Relaxed structures: amorphous La55Ti30Zr10Si5 oxide

A learned potential made each cell by melting and quenching, and DFT then relaxed it at 0 K.

A cell of the glass, with its volume free (La20O64Si2Ti11Zr4), relaxed in r2SCAN+rVV10:
101
Lattice="11.3551 0 0 0 11.3551 0 0 0 11.3551" pbc="T T T"
Zr 10.602 2.772 0.027
O 10.136 10.126 0.145
O 0.548 1.128 0.158
O 6.558 11.103 0.244
O 6.173 8.242 0.312
O 0.045 4.632 0.51
Zr 7.117 1.702 0.714
O 1.29 7.069 0.684
O 4.988 1.812 0.905
Ti 0.327 10.723 0.93
O 4.123 6.535 1.188
La 8.917 5.623 1.314
La 8.138 9.563 1.284
La 4.631 4.261 1.507
Zr 4.486 11.191 1.79
O 9.718 3.018 1.896
O 4.039 9.208 1.969
O 7.053 3.363 2.11
O 9.131 7.702 2.119
O 8.138 0.623 2.242
O 1.031 9.754 2.331
O 10.775 0.338 2.507
Zr 5.198 7.614 2.543
O 2.853 3.255 2.567
O 6.57 5.983 2.608
O 2.973 0.505 2.818
Ti 9.555 1.548 2.922
La 1.564 7.692 3.22
O 6.788 8.94 3.249
O 5.685 0.312 3.27
O 8.797 5.17 3.599
Si 1.799 3.651 3.705
Ti 6.986 4.408 3.679
O 1.432 5.261 3.655
O 0.464 2.731 3.886
O 5.18 4.056 3.929
O 3.858 7.213 3.946
La 1.129 0.081 4.185
La 8.265 7.438 4.344
La 4.298 1.842 4.444
O 10.871 7.337 4.419
O 9.106 1.328 4.739
La 10.743 5.041 4.862
La 7.168 10.961 4.851
O 2.616 3.519 5.164
O 6.452 6.124 5.33
O 1.439 9.474 5.423
O 7.586 3.677 5.455
La 4.004 5.516 5.55
O 2.689 0.756 5.92
O 5.84 1.063 5.936
O 8.764 9.197 5.923
Ti 9.9 1.883 6.352
O 10.964 3.382 6.511
La 11.002 8.452 6.45
Ti 7.222 5.058 6.575
O 8.927 5.914 6.553
O 6.256 9.134 6.71
O 11.086 0.625 6.755
O 0.386 6.223 6.956
O 5.477 4.31 7.098
O 3.678 7.474 7.128
La 1.843 2.528 7.296
La 2.663 10.273 7.4
O 7.965 11.318 7.417
O 2.653 4.993 7.605
Ti 8.06 9.617 7.648
La 6.548 2.054 7.794
Ti 5.208 8.168 7.83
O 9.062 2.2 7.894
Ti 1.794 6.572 8.163
O 1.252 8.425 8.316
La 10.171 4.64 8.364
O 7.667 4.523 8.51
O 9.768 9.427 8.487
O 1.672 0.482 8.748
O 6.007 6.783 8.723
O 3.675 2.625 8.768
O 5.45 0.44 9.035
O 4.331 9.241 9.067
La 10.529 0.44 9.17
La 4.373 4.787 9.192
O 6.985 9.191 9.299
O 0.015 2.825 9.447
O 0.444 5.987 9.553
O 2.847 6.506 9.809
Si 7.53 4.295 10.103
Ti 5.582 10.461 10.069
Ti 6.98 7.437 10.286
La 10.999 8.251 10.261
O 6.612 2.991 10.377
La 2.857 1.552 10.577
O 9.068 4.229 10.623
O 8.735 7.391 10.647
O 6.787 5.513 10.908
O 8.983 1.535 10.959
O 1.256 9.82 10.969
O 2.834 4.142 11.101
Ti 1.489 5.481 11.12
O 3.992 10.785 11.105
La 3.214 8.413 11.206

A cell of the glass, with its volume free (La20O62Si2Ti11Zr3), relaxed in r2SCAN+rVV10:
98
Lattice="11.3938 0 0 0 11.3938 0 0 0 11.3938" pbc="T T T"
O 0.426 4.968 0.062
O 4.386 1.153 0.208
O 9.409 2.443 0.635
O 6.515 2.615 0.574
Ti 1.926 3.659 0.771
O 3.078 5.063 0.759
O 9.914 11.181 0.886
O 0.739 1.807 1.107
O 9.461 5.429 1.417
O 5.17 7.558 1.416
O 0.638 7.094 1.646
O 3.087 10.487 1.627
O 6.346 10.848 1.617
Ti 10.508 1.352 1.672
Ti 11.216 5.458 1.707
O 6.343 5.209 1.987
O 7.855 8.534 1.999
La 10.158 9.085 2.017
O 2.945 2.766 2.121
La 8.036 3.661 2.185
La 3.136 6.903 2.379
O 0.777 4.148 2.516
La 4.736 1.093 2.647
Zr 6.647 7.08 2.816
O 0.334 10.877 2.98
Ti 2.083 10.403 3.129
Ti 7.074 10.064 3.202
O 9.785 1.881 3.32
O 6.458 2.507 3.445
Ti 2.219 3.474 3.727
O 8.708 10.588 3.727
O 2.103 8.624 3.779
O 2.934 5.051 3.881
O 4.945 6.784 3.961
O 7.696 5.832 4.189
O 10.484 8.147 4.231
O 6.148 11.28 4.237
O 2.726 0.199 4.262
La 5.263 4.377 4.42
O 6.811 8.596 4.378
O 3.675 2.552 4.603
La 7.878 1.347 4.864
Ti 0.698 8.29 5.007
O 0.895 3.155 5.069
La 0.059 0.654 5.224
O 9.842 5.155 5.593
Si 8.198 5.282 5.643
O 7.534 3.788 5.747
La 8.841 9.075 5.833
O 0.587 9.795 5.986
Ti 3.476 1.324 6.123
O 0.953 6.902 6.097
Ti 11.013 3.879 6.181
La 5.403 7.468 6.182
O 10.126 2.337 6.436
O 5.214 5.218 6.447
O 9.46 11.301 6.548
O 4.214 11.132 6.629
O 1.834 1.089 6.791
O 7.739 6.267 6.859
O 7.233 1.364 7.179
O 4.229 2.513 7.299
O 6.959 8.957 7.331
O 0.238 4.531 7.738
O 3.635 8.077 7.668
O 9.864 8.146 7.698
Ti 8.948 1.471 7.808
La 2.337 10.137 7.809
Zr 0.055 6.777 7.931
La 6.367 3.763 7.982
La 5.927 10.926 8.213
O 8.716 3.168 8.524
La 2.671 3.9 8.58
O 4.26 5.528 8.943
O 0.874 8.388 8.895
La 7.744 7.569 9.094
O 1.778 6.134 9.157
Ti 3.559 7.162 9.224
O 9.187 0.544 9.315
La 10.478 9.958 9.343
O 0.921 11.192 9.342
O 3.889 10.521 9.584
O 6.286 1.305 9.741
O 10.394 6.434 9.696
O 7.428 5.332 9.944
O 5.35 7.579 9.91
O 4.811 3.398 10.06
O 7.191 9.801 10.163
La 9.588 4.345 10.259
O 2.1 2.845 10.541
Si 5.42 2.133 10.843
Zr 0.86 7.219 10.807
O 2.811 7.796 10.976
La 2.175 0.468 11.082
La 5.407 5.437 11.215
O 11.006 8.75 11.245
La 7.878 0.432 11.323
La 5.031 9.439 11.392

A cell of the glass, with its volume free (La20O64Si2Ti11Zr4), relaxed in r2SCAN+rVV10:
101
Lattice="11.2421 0 0 0 11.2421 0 0 0 11.2421" pbc="T T T"
O 8.525 4.843 0.493
O 3.748 4.305 0.587
O 3.896 7.591 0.692
La 10.219 2.963 0.775
O 6.303 9.444 0.961
Ti 4.451 9.291 1.061
Zr 10.908 9.664 1.089
O 11.138 0.584 1.276
O 4.293 1.586 1.286
O 8.274 1.648 1.277
O 11.211 5.229 1.391
O 6.337 3.963 1.662
O 7.002 6.611 1.695
O 0.949 7.939 1.713
O 2.787 10.303 1.681
Si 7.563 5.069 1.783
Ti 4.454 3.297 1.948
La 2.378 5.736 1.887
O 9.313 8.692 2.019
O 2.641 3.328 2.646
O 11.2 2.722 2.885
O 4.546 9.171 2.933
O 4.405 5.163 3.014
Ti 0 0.819 3.1
O 0.318 10.148 3.079
La 7.478 2.163 3.249
O 8.301 4.744 3.223
La 6.878 8.714 3.202
Zr 2.124 8.922 3.217
La 3.925 0.368 3.419
La 10.484 6.398 3.384
O 5.13 2.477 3.69
O 3.027 7.15 3.943
O 6.355 11.142 3.869
O 9.629 0.708 3.994
O 1.675 1.132 3.983
Ti 1.441 3.131 3.963
O 0.925 4.847 4.373
O 8.576 7.472 4.511
Ti 4.515 6.051 4.582
O 0.466 7.951 4.603
O 6.009 7.113 4.838
La 9.993 9.545 4.814
O 2.571 9.923 4.902
O 5.899 4.556 5.195
Zr 7.693 5.734 5.19
O 0.209 2.573 5.513
O 3.124 3.235 5.51
O 9.789 5.31 5.505
Ti 6.329 0.215 5.646
Ti 4.899 2.928 5.577
O 7.113 1.879 5.713
O 4.564 0.95 5.833
O 8.054 10.556 5.906
Ti 0.005 4.302 6.198
La 2.168 7.894 6.272
O 11.11 10.768 6.341
La 9.471 1.39 6.431
O 3.887 6.141 6.37
La 1.841 0.93 6.524
O 5.865 10.047 6.908
O 0.911 5.77 6.98
O 7.719 5.898 7.145
O 9.844 3.63 7.441
O 5.118 3.24 7.519
O 1.131 3.351 7.728
O 9.028 8.704 7.731
Ti 7.689 9.927 7.723
La 5.702 7.209 7.769
La 10.214 6.717 7.872
O 3.766 8.666 8.036
La 2.962 4.597 8.082
O 0.738 8.257 8.14
O 11.181 1.175 8.249
O 8.532 0.123 8.366
O 2.781 0.054 8.488
Zr 4.58 10.439 8.597
La 10.782 10.199 8.848
O 5.677 0.984 8.991
Si 5.116 2.523 9.013
Ti 11.069 2.826 8.963
La 8.083 4.358 9.138
O 4.204 6.243 9.208
O 6.637 9.426 9.215
O 3.584 2.618 9.497
O 10.493 4.874 9.669
O 7.054 6.497 9.692
O 9.256 2.403 9.861
O 6.163 3.368 9.942
La 2.392 8.19 9.982
O 0.767 2.594 10.516
O 10.322 7.548 10.452
La 7.672 0.673 10.584
O 1.632 6.068 10.603
O 4.051 10.085 10.564
O 0.968 9.972 10.696
La 2.445 0.879 10.933
O 9.364 10.192 10.894
Ti 11.133 5.989 10.96
La 8.041 8.188 11.048
La 5.337 5.718 11.119

A cell of the glass, with its volume free (La20O62SiTi11Zr4), relaxed in r2SCAN+rVV10:
98
Lattice="11.2303 0 0 0 11.2303 0 0 0 11.2303" pbc="T T T"
O 9.964 9.151 0.077
O 2.099 11.18 0.122
O 3.835 3.296 0.176
La 1.034 8.423 0.439
O 3.65 8.467 0.715
O 6.479 1.441 0.774
O 1.678 6.155 0.782
O 1.455 2.464 0.964
O 8.606 6.074 1.041
Zr 10.647 2.837 1.072
O 6.713 8.115 1.175
Ti 6.47 6.065 1.36
O 6.66 4.256 1.592
La 6.264 10.395 1.695
Ti 1.397 0.408 1.763
Ti 3.161 2.921 1.834
O 10.858 0.926 2.01
O 8.766 2.569 1.966
O 4.726 6.274 1.962
O 8.517 10.487 1.995
La 8.999 8.222 2.215
Ti 6.66 2.42 2.322
O 10.973 4.487 2.276
Ti 1.02 5.807 2.436
O 11.197 7.332 2.381
Ti 4.036 8.021 2.444
O 1.23 9.929 2.351
O 2.496 4.355 2.682
O 4.786 2.616 2.811
O 2.556 1.297 2.934
O 4.399 9.764 3.049
O 2.538 7.341 3.129
La 8.743 4.676 3.251
O 6.711 0.815 3.367
O 7.058 6.407 3.371
La 9.159 0.287 3.982
O 7.28 8.892 3.969
O 7.177 3.249 4.197
O 9.95 9.16 4.235
La 4.481 0.589 4.282
La 0.994 8.757 4.33
La 3.668 5.33 4.448
Si 6.524 7.54 4.434
O 4.901 7.523 4.47
O 1.031 5.819 4.576
O 10.283 3.652 4.935
O 9.467 6.456 4.962
O 11.208 0.207 5.185
La 1.078 2.238 5.247
Ti 10.758 5.29 5.538
O 2.755 0.66 5.819
O 2.936 3.538 5.826
Zr 8.875 8.523 5.8
Ti 6.531 3.305 5.896
O 7.011 7.422 6.027
O 5.439 4.746 6.139
O 8.414 10.428 6.156
O 5.607 1.792 6.365
O 1.851 8.836 6.512
O 3.142 6.205 6.68
O 4.982 10.421 6.71
La 4.156 8.282 6.862
O 7.818 3.763 7.04
O 10.899 5.117 7.312
Zr 3.938 0.83 7.437
O 10.098 8.256 7.355
La 0.394 10.718 7.428
Zr 3.588 4.394 7.579
O 0.402 1.924 7.673
La 6.945 5.882 8.015
La 1.107 6.91 8.101
La 7.077 10.842 8.097
O 3.726 2.54 8.512
La 9.68 3.09 8.521
O 2.435 0.044 8.579
O 5.743 8.343 8.836
O 5.133 4.782 8.887
O 9.389 10.385 8.937
O 2.24 4.807 9.015
O 5.107 0.42 9.211
O 7.834 1.59 9.227
O 3.018 7.738 9.288
O 0.555 9.107 9.328
O 8.314 4.834 9.487
Ti 9.975 8.726 9.458
O 8.286 7.574 9.608
La 1.764 2.153 9.813
La 5.824 2.608 10
O 10.75 6.872 10.023
La 3.664 9.893 10.02
Ti 6.756 8.165 10.386
O 10.62 1.755 10.485
Ti 9.43 5.728 10.629
O 6.936 10.003 10.582
La 3.652 5.873 10.718
O 10.465 4.259 10.776
O 6.073 6.333 10.791
La 8.99 0.219 11.088

A cell of the glass, with its volume free (La20O62Si2Ti11Zr3), relaxed in r2SCAN+rVV10:
98
Lattice="11.2888 0 0 0 11.2888 0 0 0 11.2888" pbc="T T T"
Ti 10.767 2.313 0.099
La 5.631 1.789 0.318
O 1.647 5.402 0.732
O 3.193 0.992 0.782
O 4.395 8.922 1.087
La 0.979 10.668 1.163
O 10.263 0.966 1.326
La 5.882 6.853 1.288
La 8.513 10.707 1.391
O 7.951 5.305 1.469
Zr 2.467 7.51 1.6
La 10.528 5.438 1.881
O 6.221 0.125 1.99
La 2.423 2.866 1.964
O 0.058 3.323 1.984
O 7.247 2.702 2.117
Ti 5.266 9.9 2.327
O 6.702 8.829 2.491
O 3.957 6.443 2.569
O 0.829 6.932 2.608
O 10.376 9.593 2.603
O 4.735 2.047 2.806
O 1.855 9.22 2.783
Ti 7.573 4.295 3.019
O 1.282 0.898 3.054
Ti 6.303 1.677 3.517
O 6.581 5.9 3.498
La 10.428 1.868 3.574
Ti 0.067 8.394 3.558
O 8.293 0.772 3.731
O 9.225 4.195 3.767
O 4.365 9.945 3.913
O 10.065 7.168 4.066
O 2.807 3.696 4.178
O 6.416 3.451 4.365
La 7.881 7.857 4.354
La 4.547 5.378 4.552
La 2.029 10.846 4.718
O 3.379 7.391 5.215
O 0.599 9.054 5.217
O 6.285 1.031 5.406
Ti 4.431 8.827 5.423
O 8.613 9.701 5.585
Si 2.799 3.074 5.692
Zr 8.338 0.35 5.78
O 6.008 8.151 5.836
O 10.246 0.965 5.851
O 1.763 1.835 5.852
O 4.294 2.567 6.141
Ti 6.32 3.012 6.276
La 9.517 4.771 6.286
O 8.427 6.785 6.356
O 8.115 2.704 6.493
O 3.642 10.045 6.499
O 2.671 4.445 6.62
O 5.928 4.782 6.681
La 10.201 8.437 6.875
O 11.219 6.153 7.069
La 2.202 6.786 7.149
La 4.903 0.433 7.63
O 7.704 0.087 7.866
La 0.409 1.391 7.893
O 10.614 3.416 7.946
La 6.705 6.972 7.934
O 5.985 2.44 8.071
O 11.242 10.274 8.079
O 4.334 6.76 8.223
La 4.228 4.072 8.452
O 2.126 8.642 8.541
O 2.827 2.023 8.603
O 8.563 5.136 8.706
O 8.537 8.728 8.709
O 5.877 9.534 8.836
La 8.314 2.28 8.928
O 10.949 7.799 9.173
La 11.09 5.286 9.335
O 2.231 5.275 9.419
Ti 0.708 9.378 9.449
Ti 7.449 10.201 9.362
O 4.465 0.424 9.911
O 10.24 1.395 9.911
La 3.939 8.584 9.883
O 1.628 11.04 10.004
Ti 2.754 1.126 10.251
O 6.583 6.467 10.357
Ti 9.457 8.29 10.369
O 6.918 3.42 10.502
O 7.419 0.397 10.557
Zr 7.991 5.086 10.647
Si 2.847 5.241 10.939
O 10.54 9.648 10.934
O 1.241 2.326 10.984
O 9.862 3.913 11.003
O 3.775 3.891 11.099
O 9.628 6.604 11.108
O 7.895 9.101 11.079
O 3.756 6.583 11.215
O 1.824 8.623 11.283

A cell of the glass, with its volume free (La20O64Si2Ti11Zr4), relaxed in r2SCAN+rVV10:
101
Lattice="11.4487 0 0 0 11.4487 0 0 0 11.4487" pbc="T T T"
O 8.297 9.023 0.015
O 2.341 4.486 0.24
O 5.504 5.823 0.212
Zr 7.092 7.354 0.216
O 3.357 1.319 0.347
O 8.357 2.419 0.6
O 0.687 2.169 0.665
O 5.44 8.494 0.713
La 3.268 7.055 0.829
Ti 9.862 9.735 0.83
Ti 10.161 1.949 0.872
O 0.13 9.129 0.971
O 5.459 3.406 1.205
La 1.96 11.046 1.163
O 9.93 0.111 1.338
Ti 5.598 10.235 1.366
La 3.102 2.97 2.03
Ti 5.723 5.109 2.001
O 7.12 10.976 2.029
La 9.172 5.023 2.242
O 7.06 6.584 2.192
O 4.258 10.899 2.29
O 10.265 2.908 2.447
O 10.892 6.418 2.4
O 9.567 8.986 2.488
La 6.684 1.837 2.615
O 1.806 7.855 2.642
O 4.185 5.475 2.678
Ti 11.317 8.051 2.755
O 1.781 1.069 2.913
O 6.968 4.121 3.178
O 4.454 8.388 3.624
O 4.563 1.985 3.816
La 8.83 10.809 3.987
La 0.356 2.188 4.181
O 2.373 3.514 4.197
Ti 2.802 8.177 4.181
O 8.133 1.529 4.349
La 6.562 7.625 4.454
O 8.557 5.754 4.61
O 11.189 8.271 4.586
O 2.348 9.827 4.727
O 6.775 9.862 4.72
La 4.392 11.06 4.729
O 10.827 0.173 4.999
Zr 7.157 4.301 5.247
Ti 3.666 2.878 5.273
O 0.089 4.733 5.483
O 2.873 7.326 5.846
O 5.35 3.44 5.857
O 6.176 5.918 5.965
O 3.172 1.312 6.088
La 10.211 6.51 6.121
La 0.425 9.928 6.212
O 5.991 0.277 6.425
O 4.788 9.213 6.534
O 8.663 10.555 6.539
O 0.266 2.388 6.747
O 8.059 3.42 6.702
Ti 6.881 10.147 6.72
La 9.436 1.448 6.771
O 7.391 8.129 6.848
O 2.615 3.963 6.969
Ti 0.763 4.11 7.016
Si 3.634 8.164 7.023
O 10.832 8.39 7.516
La 6.035 2.161 7.729
Zr 6.513 6.465 7.909
O 2.534 9.004 7.909
O 4.444 7.128 8.035
O 11.212 0.095 8.126
O 11.213 5.308 8.104
La 2.108 1.39 8.206
O 8.571 6.16 8.365
O 8.093 1.367 8.547
O 5.865 4.698 8.733
O 6.877 10.2 8.667
La 8.858 8.744 8.755
O 3.928 0.035 9.087
La 3.381 4.934 9.062
O 3.925 2.599 9.266
O 1.289 3.375 9.258
La 4.761 9.335 9.607
O 6.631 7.593 9.683
Si 11.075 0.118 9.755
Zr 9.999 5.654 9.76
La 1.088 8.595 9.807
O 2.401 6.758 10.145
O 6.178 1.866 10.222
O 10.493 7.415 10.205
O 10.137 10.297 10.233
O 1.137 11.302 10.264
Ti 4.451 1.179 10.397
O 10.292 1.402 10.371
La 7.866 0.319 10.483
La 6.824 3.972 10.73
Ti 0.914 3.594 11.024
O 10.682 4.318 11.203
O 5.534 11.048 11.182
O 8.379 5.715 11.304
O 2.91 9.198 11.28
